Relaxed structures from a DFT study of H on As's site in GaAlAs2 (P-4m2)

They can include metastable forms and reference structures, such as a clean host or a free molecule. Learned potentials proposed many of the starting structures, and made any amorphous part.

A periodic cell (Al12As23Ga12H, charge +1, atomic moments summing to 0.4 μB), relaxed in DD-RSH-CAM:
48
Lattice="-4.0142 -8.0284 -5.6691 4.0142 -8.0284 5.6691 -8.0284 4.0142 5.6691" pbc="T T T"
H -4.031 -6.021 -3.14
Al -5.835 -6.021 -2.725
Al -2.21 -6.013 -2.74
As -2.03 -12.038 -1.493
As -6.005 -8.056 -1.418
As -2.033 -8.055 -1.436
As -6.005 -3.983 -1.417
As -2.035 -3.968 -1.431
Ga -4.002 -12.044 -0.003
Ga -4.013 -8.037 0.01
Ga -8.035 -4.007 -0.001
Ga -4.019 -3.987 0.014
As 0.019 -10.1 1.388
As -3.981 -10.043 1.414
As -8.039 -6.017 1.4
As -4.006 -6.011 1.406
As -0.023 -6.02 1.408
As -8.217 -2.004 1.437
As -4.087 -1.994 1.447
As -0.037 -1.954 1.404
Al -6.005 -10.031 2.766
Al -1.981 -10.036 2.821
Al -10.051 -6.006 2.785
Al -6.021 -5.987 2.787
Al -2.019 -6.022 2.836
Al -6.133 -2.004 2.833
Al -2.055 -2.006 2.824
As -5.95 -12.047 4.141
As -5.949 -8.022 4.148
As -1.994 -8.036 4.236
As 1.966 -8.036 4.155
As -6.035 -4.015 4.226
As -1.996 -4.014 4.228
As -6.029 0.007 4.222
Ga -7.976 -7.951 5.458
Ga -4.011 -8.034 5.668
Ga 0.01 -8.036 5.669
Ga -8.032 -4.016 5.658
Ga -4.013 -4.013 5.654
Ga -8.035 0.006 5.654
Ga -4.02 0.003 5.658
As -3.943 -6.023 7.069
As 0.203 -6.028 7.086
As -4.013 -2.008 7.068
Al -1.891 -6.053 8.446
Al -5.979 -6.039 8.435
Al -6.026 -1.998 8.448
Ga -3.985 -4.182 11.072

A periodic cell (Al12As23Ga12H, charge -2), relaxed in r2SCAN:
48
Lattice="-4.0142 -8.0284 -5.6691 4.0142 -8.0284 5.6691 -8.0284 4.0142 5.6691" pbc="T T T"
Al -2.753 -6.03 -3.654
H -4.478 -6.054 -3.103
Al -2.03 -10.127 -2.771
Al -6.048 -6.044 -2.625
As -2.11 -7.932 -1.65
As -2.111 -4.147 -1.658
As -6.062 -8.117 -1.358
As -6.022 -3.967 -1.379
As -1.791 -12.106 -1.291
Ga -0.113 -8.013 -0.112
Ga -0.129 -4.064 -0.116
Ga -3.944 -3.992 -0.058
Ga -3.897 -12.072 -0.018
Ga -3.951 -8.058 -0.049
Ga -8.049 -3.982 -0.022
Ga -11.707 -3.86 0.343
As -3.963 -10.053 1.4
As 0.051 -9.97 1.393
As -8.066 -6.03 1.401
As -3.975 -6.014 1.366
As 0.036 -6.038 1.38
As -0.001 -2.111 1.404
As -8.221 -1.998 1.395
As -4.051 -2.017 1.424
Al -5.973 -10.046 2.81
Al -1.938 -10.03 2.805
Al -6.004 -6.026 2.762
Al -1.966 -6.032 2.801
Al -6.138 -2.022 2.777
Al -2.003 -2.049 2.814
Al 2.033 -9.991 2.885
Al 2.029 -6.056 2.91
As -5.984 -12.072 4.172
As -5.96 -8.01 4.165
As -1.914 -8.029 4.23
As -6.045 -4.027 4.201
As -6.065 -0.023 4.206
As -1.961 -4.043 4.255
As 2.235 -8.025 4.384
Ga -3.965 -8.063 5.602
Ga 0.131 -8.05 5.645
Ga -4.009 -4.037 5.651
Ga -4.077 -0.047 5.691
Ga -7.679 -8.216 5.994
As -3.996 -6.052 7.06
As 0.112 -6.055 7.093
As -4.021 -2.049 7.109
Al -1.957 -6.039 8.456
